Relaxed surfaces of TeFe2O6 (P42/mnm)

Miller indices refer to the conventional cell with roughly a = 4.6 Å, c = 9.1 Å. A slab's termination, or an adsorbate's site, needn't be the most stable one. Unless it was free, the lattice is the bulk crystal's, which may come from another functional.

A (110) slab (12 Fe, 36 O and 6 Te atoms), relaxed in r2SCAN:
54
Lattice="6.525 0 0 0 9.0932 0 0 0 23.4418" pbc="T T F"
O 6.515 3.097 5.937
O 6.523 5.999 5.936
O 6.522 0.002 5.954
O 2.042 1.451 7.033
Fe 6.517 1.471 6.984
O 4.469 7.648 7.023
Fe 6.52 7.625 6.983
O 4.473 1.457 7.052
O 2.01 4.541 7.062
Te 6.518 4.548 7.133
O 4.502 4.557 7.062
O 2.038 7.64 7.062
Te 3.256 0.002 7.311
Fe 3.267 3.073 7.307
Fe 3.243 6.025 7.307
O 6.519 3.13 8.471
O 6.517 5.969 8.471
O 6.516 0.003 8.56
O 3.259 0.003 9.164
O 3.257 3.075 9.206
O 3.255 6.024 9.206
Te 6.517 0.003 10.471
O 1.283 1.488 10.471
Fe 3.256 1.531 10.47
O 5.229 1.488 10.471
Fe 6.518 3.032 10.472
Te 3.256 4.55 10.472
O 5.145 4.548 10.472
O 1.367 4.551 10.472
Fe 6.519 6.066 10.469
O 1.282 7.612 10.471
Fe 3.255 7.569 10.47
O 5.229 7.61 10.471
O 3.257 3.074 11.737
O 3.254 6.025 11.737
O 3.257 0.003 11.778
O 6.516 0.003 12.383
O 6.518 3.129 12.471
O 6.517 5.97 12.472
Te 3.255 0.003 13.632
Fe 3.266 3.073 13.636
Fe 3.241 6.026 13.635
Te 6.517 4.55 13.808
O 2.041 1.451 13.912
O 4.472 1.459 13.888
O 2.009 4.541 13.879
O 4.501 4.559 13.879
O 2.037 7.641 13.885
O 4.468 7.648 13.916
Fe 6.515 1.473 13.958
Fe 6.517 7.627 13.958
O 6.518 0.004 14.987
O 6.513 3.099 15.005
O 6.522 6.001 15.006

A (110) slab with H added as an adsorbate (12 Fe, 1 H, 36 O and 6 Te atoms, net moment 1 μB), relaxed in r2SCAN with the first 18 atoms held:
55
Lattice="6.525 0 0 0 9.0932 0 0 0 23.4418" pbc="T T F"
O 6.515 3.097 5.937
O 6.523 5.999 5.936
O 6.522 0.002 5.954
O 2.042 1.451 7.033
Fe 6.517 1.471 6.984
O 4.469 7.648 7.023
Fe 6.52 7.625 6.983
O 4.473 1.457 7.052
O 2.01 4.541 7.062
Te 6.518 4.548 7.133
O 4.502 4.557 7.062
O 2.038 7.64 7.062
Te 3.256 0.002 7.311
Fe 3.267 3.073 7.307
Fe 3.243 6.025 7.307
O 6.519 3.13 8.471
O 6.517 5.969 8.471
O 6.516 0.003 8.56
O 3.262 0 9.173
O 3.26 3.062 9.203
O 3.26 6.041 9.201
Fe 6.523 3.029 10.442
Te 3.258 4.551 10.44
Fe 6.52 6.061 10.444
Te 6.522 0.004 10.46
O 1.285 1.482 10.462
Fe 3.258 1.5 10.549
O 5.233 1.481 10.475
O 1.357 4.562 10.463
O 5.159 4.555 10.472
O 1.279 7.61 10.485
Fe 3.258 7.604 10.539
O 5.239 7.61 10.492
O 3.25 3.102 11.713
O 3.253 6.013 11.703
O 3.253 0.004 11.886
O 0.008 0.024 12.369
O 0.016 3.108 12.452
O 6.519 5.979 12.548
Fe 3.261 3.036 13.62
Fe 3.27 6.028 13.592
Te 3.268 0.004 13.8
O 2.021 1.585 13.836
O 4.514 1.581 13.82
Te 6.522 4.5 13.76
O 4.529 7.566 13.836
Fe 0.007 7.707 13.824
O 1.992 4.583 13.926
O 4.539 4.577 13.871
O 2.008 7.547 13.851
Fe 0.002 1.5 13.954
O 0.01 0.01 14.96
O 6.523 3.143 15.039
O 6.46 5.983 15.115
H 0.572 5.845 15.825

A (110) slab with H added as an adsorbate (12 Fe, 1 H, 36 O and 6 Te atoms, net moment 1 μB), relaxed in r2SCAN with the first 18 atoms held:
55
Lattice="6.525 0 0 0 9.0932 0 0 0 23.4418" pbc="T T F"
O 6.515 3.097 5.937
O 6.523 5.999 5.936
O 6.522 0.002 5.954
O 2.042 1.451 7.033
Fe 6.517 1.471 6.984
O 4.469 7.648 7.023
Fe 6.52 7.625 6.983
O 4.473 1.457 7.052
O 2.01 4.541 7.062
Te 6.518 4.548 7.133
O 4.502 4.557 7.062
O 2.038 7.64 7.062
Te 3.256 0.002 7.311
Fe 3.267 3.073 7.307
Fe 3.243 6.025 7.307
O 6.519 3.13 8.471
O 6.517 5.969 8.471
O 6.516 0.003 8.56
O 3.273 0.006 9.182
O 3.275 3.042 9.199
O 3.277 6.048 9.194
Te 3.257 4.546 10.41
O 1.355 4.559 10.416
Fe 0.005 6.057 10.415
O 1.28 1.473 10.485
O 5.247 1.459 10.541
Fe 0.002 3.038 10.463
O 5.163 4.554 10.48
O 1.292 7.612 10.452
O 5.244 7.62 10.502
Te 0.01 9.086 10.452
Fe 3.259 1.467 10.604
Fe 3.266 7.624 10.591
O 3.238 3.101 11.687
O 3.222 5.995 11.68
O 3.2 9.089 11.983
O 0.086 9.054 12.386
O 0.083 3.174 12.463
O 0.052 6.026 12.488
Fe 3.266 3.072 13.588
Fe 3.388 5.989 13.562
O 4.532 7.477 13.569
O 4.62 1.636 13.705
Fe 6.433 7.559 13.683
O 4.584 4.522 13.846
Te 0.057 4.551 13.834
Te 3.431 0.102 13.938
Fe 0.087 1.527 13.874
O 2.057 1.605 13.87
O 2.041 4.565 13.901
O 2.022 7.362 14.063
O 6.461 8.88 14.779
O 0.041 3.101 15.027
O 6.491 6.083 14.968
H 1.776 7.246 14.997

A (110) slab with H added as an adsorbate (12 Fe, 1 H, 36 O and 6 Te atoms, net moment 1 μB), relaxed in r2SCAN with the first 18 atoms held:
55
Lattice="6.525 0 0 0 9.0932 0 0 0 23.4418" pbc="T T F"
O 6.515 3.097 5.937
O 6.523 5.999 5.936
O 6.522 0.002 5.954
O 2.042 1.451 7.033
Fe 6.517 1.471 6.984
O 4.469 7.648 7.023
Fe 6.52 7.625 6.983
O 4.473 1.457 7.052
O 2.01 4.541 7.062
Te 6.518 4.548 7.133
O 4.502 4.557 7.062
O 2.038 7.64 7.062
Te 3.256 0.002 7.311
Fe 3.267 3.073 7.307
Fe 3.243 6.025 7.307
O 6.519 3.13 8.471
O 6.517 5.969 8.471
O 6.516 0.003 8.56
O 3.257 0.003 9.171
O 3.253 3.057 9.202
O 3.252 6.041 9.2
Fe 6.517 3.038 10.44
O 5.152 4.546 10.442
Te 3.257 4.55 10.441
Fe 6.517 6.06 10.441
Te 6.516 0.002 10.469
O 1.276 1.478 10.491
Fe 3.256 1.501 10.534
O 5.234 1.479 10.484
O 1.36 4.551 10.456
O 1.276 7.62 10.491
Fe 3.256 7.596 10.533
O 5.235 7.616 10.481
O 3.262 3.088 11.707
O 3.266 6.009 11.705
O 3.27 9.091 11.867
O 6.501 0 12.4
O 6.502 3.14 12.454
O 6.495 5.961 12.456
Fe 3.253 3.088 13.608
Fe 3.257 6.069 13.61
Te 3.228 0.011 13.772
O 1.974 1.537 13.793
Fe 6.506 1.577 13.802
Te 6.51 4.549 13.814
O 1.991 7.526 13.781
Fe 6.511 7.525 13.807
O 4.506 1.531 13.853
O 1.985 4.539 13.852
O 4.508 4.544 13.873
O 4.492 7.534 13.873
O 6.511 3.087 14.995
O 6.517 6.001 15.002
O 0.056 9.091 15.021
H 6.033 9.088 15.811

A (110) slab (12 Fe, 36 O and 6 Te atoms), relaxed in r2SCAN with the first 18 atoms held:
54
Lattice="6.525 0 0 0 9.0932 0 0 0 23.4418" pbc="T T F"
O 6.515 3.097 5.937
O 6.523 5.999 5.936
O 6.522 0.002 5.954
O 2.042 1.451 7.033
Fe 6.517 1.471 6.984
O 4.469 7.648 7.023
Fe 6.52 7.625 6.983
O 4.473 1.457 7.052
O 2.01 4.541 7.062
Te 6.518 4.548 7.133
O 4.502 4.557 7.062
O 2.038 7.64 7.062
Te 3.256 0.002 7.311
Fe 3.267 3.073 7.307
Fe 3.243 6.025 7.307
O 6.519 3.13 8.471
O 6.517 5.969 8.471
O 6.516 0.003 8.56
O 3.259 0.004 9.171
O 3.257 3.057 9.206
O 3.256 6.034 9.199
Te 3.257 4.546 10.445
Fe 6.519 6.06 10.429
O 1.273 1.474 10.495
Fe 3.257 1.495 10.547
O 5.24 1.475 10.497
Fe 6.52 3.035 10.463
O 1.354 4.558 10.465
O 5.16 4.553 10.466
O 1.278 7.613 10.474
Fe 3.256 7.595 10.541
O 5.235 7.611 10.472
Te 6.518 9.088 10.459
O 3.256 3.086 11.713
O 3.26 6 11.699
O 3.257 0.002 11.863
O 6.517 9.071 12.39
O 6.52 3.153 12.469
O 6.512 6.031 12.514
Fe 3.264 3.066 13.622
Fe 3.262 6.045 13.606
O 2.011 7.507 13.746
O 1.985 1.506 13.844
O 4.523 1.519 13.822
Te 6.521 4.541 13.84
O 4.497 7.501 13.762
Fe 6.519 7.554 13.769
Te 3.253 9.075 13.78
Fe 6.516 1.495 13.879
O 1.993 4.526 13.869
O 4.519 4.532 13.887
O 6.513 8.877 14.829
O 6.52 3.067 15.012
O 0 6.056 14.988
